Relaxed point defects in Sr2HfO4 (P42/ncm)

Each is one defect in a periodic cell, named by the atoms that it adds and removes. Nearby atoms may have rearranged, and its site needn't be the most stable one. Unless it was free, the lattice is the bulk crystal's, which may come from another functional.

Cs in place of one Sr atom (CsHf16O64Sr31, charge -1), loosely relaxed in r2SCAN:
112
Lattice="11.6418 0 0 0 11.6418 0 0 0 12.5753" pbc="T T T"
Hf 8.719 0.002 0.007
O 7.268 4.381 0.014
O 4.382 7.267 0.015
Hf 0.003 8.717 0.006
O 10.086 10.085 0.211
O 4.355 4.352 0.28
O 10.162 4.363 0.255
O 4.364 10.161 0.256
Sr 8.618 2.834 1.839
Sr 2.874 2.874 1.834
Sr 5.896 5.891 1.833
Sr 2.833 8.62 1.841
Sr 5.802 0.086 1.854
Sr 0.089 5.797 1.854
Sr 8.643 8.644 1.874
Cs 0.075 0.072 2.042
O 8.418 0.249 2.032
O 3.072 0.322 2.018
O 6.021 2.674 2.02
O 0.321 3.069 2.018
O 2.677 6.023 2.02
O 8.493 6.067 2.05
O 0.249 8.414 2.031
O 6.066 8.488 2.05
O 3.145 3.143 4.22
O 9.014 3.123 4.229
O 5.56 5.558 4.197
O 3.123 9.012 4.231
O 11.378 5.619 4.258
O 8.958 8.954 4.295
O 5.618 11.376 4.257
Sr 5.722 2.98 4.408
Sr 11.571 3.043 4.409
Sr 2.98 5.721 4.407
Sr 8.819 5.759 4.427
Sr 11.544 8.743 4.418
Sr 5.76 8.819 4.426
Sr 8.748 11.54 4.418
Sr 3.044 11.57 4.408
O 11.19 11.184 4.523
O 1.432 1.431 5.948
O 7.27 1.464 5.976
O 1.465 7.269 5.978
O 7.269 7.268 5.97
O 4.349 1.439 6.246
O 1.441 4.349 6.246
O 7.276 4.367 6.22
Hf 5.816 5.814 6.236
O 4.369 7.273 6.217
Hf 5.823 0.001 6.306
Hf 2.893 2.891 6.26
Hf 8.736 2.908 6.281
Hf 0.003 5.822 6.308
O 10.195 7.28 6.346
Hf 2.911 8.734 6.283
O 7.283 10.194 6.345
O 10.173 1.455 6.397
Hf 8.736 8.734 6.367
O 1.46 10.172 6.403
Hf 11.613 11.61 6.398
O 4.356 4.353 6.541
O 10.185 4.37 6.593
O 4.374 10.182 6.593
O 10.157 10.155 6.866
Sr 5.885 2.873 8.136
Sr 2.878 5.884 8.136
Sr 8.61 5.86 8.144
Sr 5.859 8.606 8.145
Sr 2.843 0.093 8.163
Sr 8.618 0.132 8.18
Sr 0.092 2.84 8.163
Sr 0.132 8.614 8.179
O 6.037 0.294 8.338
O 2.688 2.688 8.312
O 8.439 2.737 8.328
O 0.298 6.034 8.339
O 6.017 6.014 8.291
O 2.74 8.436 8.329
O 0.305 0.306 8.435
O 8.38 8.38 8.366
O 5.618 3.236 10.496
O 11.378 3.174 10.51
O 3.238 5.615 10.496
O 8.925 5.593 10.515
O 5.595 8.925 10.515
O 11.413 8.95 10.519
O 3.176 11.376 10.509
O 8.951 11.412 10.519
Sr 3.013 3.011 10.698
Sr 8.808 3.006 10.717
Sr 11.543 5.742 10.71
Sr 5.774 5.773 10.695
Sr 3.009 8.807 10.716
Sr 8.821 8.819 10.711
Sr 5.744 11.541 10.71
Sr 11.544 11.542 10.757
O 7.277 1.473 12.236
O 1.475 7.276 12.235
O 1.5 1.499 12.263
O 7.307 7.305 12.285
O 4.402 1.453 12.411
O 1.455 4.4 12.411
O 10.138 1.514 12.538
Hf 5.824 2.912 12.53
Hf 2.914 5.821 12.529
O 1.516 10.136 12.538
Hf 2.921 0.005 12.558
Hf 0.007 2.92 12.558
Hf 8.736 5.823 12.57
O 10.224 7.227 12.554
Hf 5.825 8.735 12.571
O 7.229 10.223 12.555

Cs in place of one Sr atom (CsHf16O64Sr31, charge +1), loosely relaxed in r2SCAN:
112
Lattice="11.6418 0 0 0 11.6418 0 0 0 12.5753" pbc="T T T"
O 10.167 1.452 0.021
Hf 11.638 2.886 0.029
O 7.229 4.389 0.005
O 4.391 7.227 0.004
Hf 11.631 8.706 0.004
O 1.455 10.164 0.021
Hf 2.889 11.635 0.029
Hf 8.71 11.628 0.004
O 10.129 4.323 0.243
O 4.326 10.127 0.244
O 10.074 10.071 0.229
O 4.316 4.314 0.263
Sr 5.79 0.076 1.801
Sr 8.598 2.821 1.804
Sr 0.078 5.788 1.8
Sr 5.871 5.869 1.826
Sr 2.825 8.593 1.804
Sr 2.852 2.849 1.859
Sr 8.631 8.626 1.852
O 8.399 0.228 2.036
O 3.06 0.285 2.05
O 6.01 2.669 2.016
O 2.67 6.005 2.016
O 8.478 6.053 2.048
O 0.233 8.396 2.036
O 6.058 8.476 2.047
O 0.289 3.057 2.05
Cs 11.574 11.571 2.29
O 8.938 3.134 4.214
O 5.543 5.539 4.237
O 3.136 8.937 4.212
O 3.155 3.151 4.271
O 11.385 5.749 4.252
O 9.079 9.076 4.257
O 5.753 11.382 4.252
Sr 5.76 2.978 4.385
Sr 11.535 3.144 4.391
Sr 8.788 5.709 4.404
Sr 2.984 5.756 4.385
Sr 11.57 8.429 4.395
Sr 5.71 8.783 4.404
Sr 3.148 11.535 4.391
Sr 8.433 11.568 4.396
O 0.85 0.847 4.74
O 7.283 7.278 5.888
O 1.423 1.412 6.028
O 7.223 1.477 6.029
O 1.483 7.216 6.028
O 10.127 1.326 6.181
O 1.324 10.118 6.176
O 4.345 1.444 6.257
Hf 8.731 2.877 6.265
Hf 2.99 2.987 6.296
O 1.442 4.336 6.255
O 7.295 4.365 6.278
Hf 5.839 5.836 6.263
Hf 11.639 5.79 6.336
O 4.37 7.294 6.279
O 10.18 7.257 6.342
Hf 2.879 8.729 6.263
Hf 8.717 8.714 6.292
O 7.258 10.175 6.339
Hf 5.793 11.636 6.335
O 10.217 4.307 6.548
O 4.307 10.217 6.546
Hf 11.564 11.561 6.509
O 4.375 4.376 6.659
O 10.169 10.169 6.674
Sr 2.884 0.044 8.196
Sr 8.574 0.063 8.189
Sr 5.968 2.85 8.153
Sr 0.049 2.882 8.197
Sr 8.639 5.883 8.157
Sr 2.852 5.965 8.153
Sr 0.068 8.573 8.189
Sr 5.886 8.64 8.157
O 2.568 2.562 8.269
O 8.552 2.642 8.311
O 6.091 6.09 8.295
O 8.463 8.46 8.322
O 2.647 8.55 8.31
O 6.01 0.242 8.356
O 0.267 0.263 8.385
O 0.247 6.009 8.356
O 11.395 3.105 10.529
O 5.592 3.202 10.477
O 3.206 5.59 10.477
O 8.932 5.56 10.505
O 5.561 8.927 10.506
O 11.413 8.973 10.519
O 3.11 11.393 10.529
O 8.978 11.412 10.519
Sr 2.975 2.974 10.698
Sr 8.827 2.97 10.732
Sr 5.766 5.761 10.696
Sr 2.972 8.826 10.732
Sr 8.815 8.814 10.725
Sr 11.539 5.707 10.752
Sr 5.712 11.534 10.752
Sr 11.56 11.555 10.818
O 7.285 1.476 12.24
O 1.479 7.282 12.24
O 1.488 1.485 12.347
O 7.308 7.305 12.269
O 4.396 1.42 12.429
O 1.422 4.393 12.429
Hf 5.802 2.902 12.52
Hf 2.904 5.799 12.52
O 10.224 7.204 12.539
O 7.207 10.221 12.54
Hf 8.718 5.809 12.562
Hf 5.812 8.715 12.562

Cs in place of one Sr atom (CsHf16O64Sr31, atomic moments summing to 0.9 μB), relaxed in r2SCAN:
112
Lattice="11.6418 0 0 0 11.6418 0 0 0 12.5753" pbc="T T T"
Hf 11.631 2.89 0.01
O 7.226 4.396 0.013
O 4.398 7.223 0.013
Hf 2.893 11.628 0.01
O 10.119 4.315 0.248
O 10.036 10.033 0.176
O 4.318 10.116 0.249
O 4.313 4.31 0.294
Sr 5.773 0.072 1.825
Sr 2.837 2.832 1.847
Sr 8.618 2.805 1.823
Sr 0.072 5.772 1.825
Sr 5.876 5.876 1.832
Sr 2.811 8.613 1.823
Sr 8.633 8.626 1.854
O 8.402 0.221 2.027
O 3.042 0.28 2.04
O 6.029 2.66 2.027
O 0.285 3.039 2.04
O 2.66 6.024 2.027
O 0.226 8.399 2.027
O 8.486 6.045 2.056
O 6.051 8.485 2.056
Cs 11.556 11.553 2.083
O 9.006 3.054 4.23
O 5.524 5.519 4.205
O 11.402 5.724 4.249
O 3.055 9.005 4.23
O 9.079 9.077 4.229
O 5.728 11.397 4.249
O 3.097 3.096 4.263
Sr 5.735 2.963 4.401
Sr 11.613 2.973 4.427
Sr 2.969 5.734 4.401
Sr 8.834 5.692 4.41
Sr 11.603 8.545 4.408
Sr 5.693 8.828 4.41
Sr 2.978 11.612 4.427
Sr 8.55 11.601 4.408
O 0.446 0.442 4.538
O 7.294 7.287 5.864
O 7.252 1.471 6.018
O 1.478 7.244 6.016
O 1.469 1.462 6.24
O 7.301 4.381 6.213
Hf 5.839 5.837 6.224
O 4.388 7.302 6.214
Hf 5.8 0.002 6.312
O 4.367 1.461 6.261
Hf 8.738 2.893 6.293
Hf 2.954 2.95 6.312
O 1.46 4.36 6.26
Hf 0.005 5.797 6.312
O 10.197 7.278 6.312
Hf 2.897 8.734 6.292
Hf 8.735 8.731 6.265
O 7.276 10.189 6.31
O 10.148 1.403 6.399
O 1.4 10.139 6.397
Hf 11.625 11.622 6.527
O 10.202 4.346 6.566
O 4.381 4.382 6.597
O 4.345 10.203 6.565
O 10.195 10.198 6.592
Sr 8.643 5.887 8.139
Sr 5.889 8.639 8.139
Sr 2.875 0.092 8.189
Sr 8.586 0.091 8.167
Sr 0.095 2.872 8.189
Sr 5.914 2.862 8.152
Sr 2.865 5.913 8.152
Sr 0.093 8.583 8.168
O 6.023 0.25 8.347
O 2.693 2.69 8.349
O 8.452 2.72 8.334
O 0.256 6.02 8.347
O 6.086 6.082 8.271
O 2.723 8.451 8.333
O 8.477 8.475 8.298
O 0.28 0.275 8.469
O 11.379 3.146 10.526
O 5.599 3.221 10.498
O 3.223 5.596 10.498
O 8.91 5.586 10.506
O 5.59 8.908 10.507
O 11.4 8.932 10.506
O 3.15 11.375 10.526
O 8.935 11.396 10.506
Sr 3.001 2.997 10.736
Sr 8.807 2.989 10.726
Sr 11.539 5.719 10.734
Sr 5.775 5.774 10.688
Sr 2.993 8.803 10.726
Sr 8.805 8.801 10.708
Sr 5.721 11.537 10.734
Sr 11.536 11.533 10.81
O 7.28 1.48 12.235
O 1.483 7.277 12.234
O 1.479 1.476 12.322
O 7.319 7.316 12.294
O 4.395 1.423 12.438
O 1.425 4.392 12.439
Hf 5.806 2.903 12.536
Hf 2.906 5.803 12.537
O 10.24 7.176 12.547
O 7.179 10.237 12.547
O 10.146 1.458 12.552
Hf 8.721 5.808 12.57
Hf 5.81 8.717 12.57
Hf 11.628 8.684 12.563
O 1.461 10.143 12.551
Hf 8.688 11.625 12.563
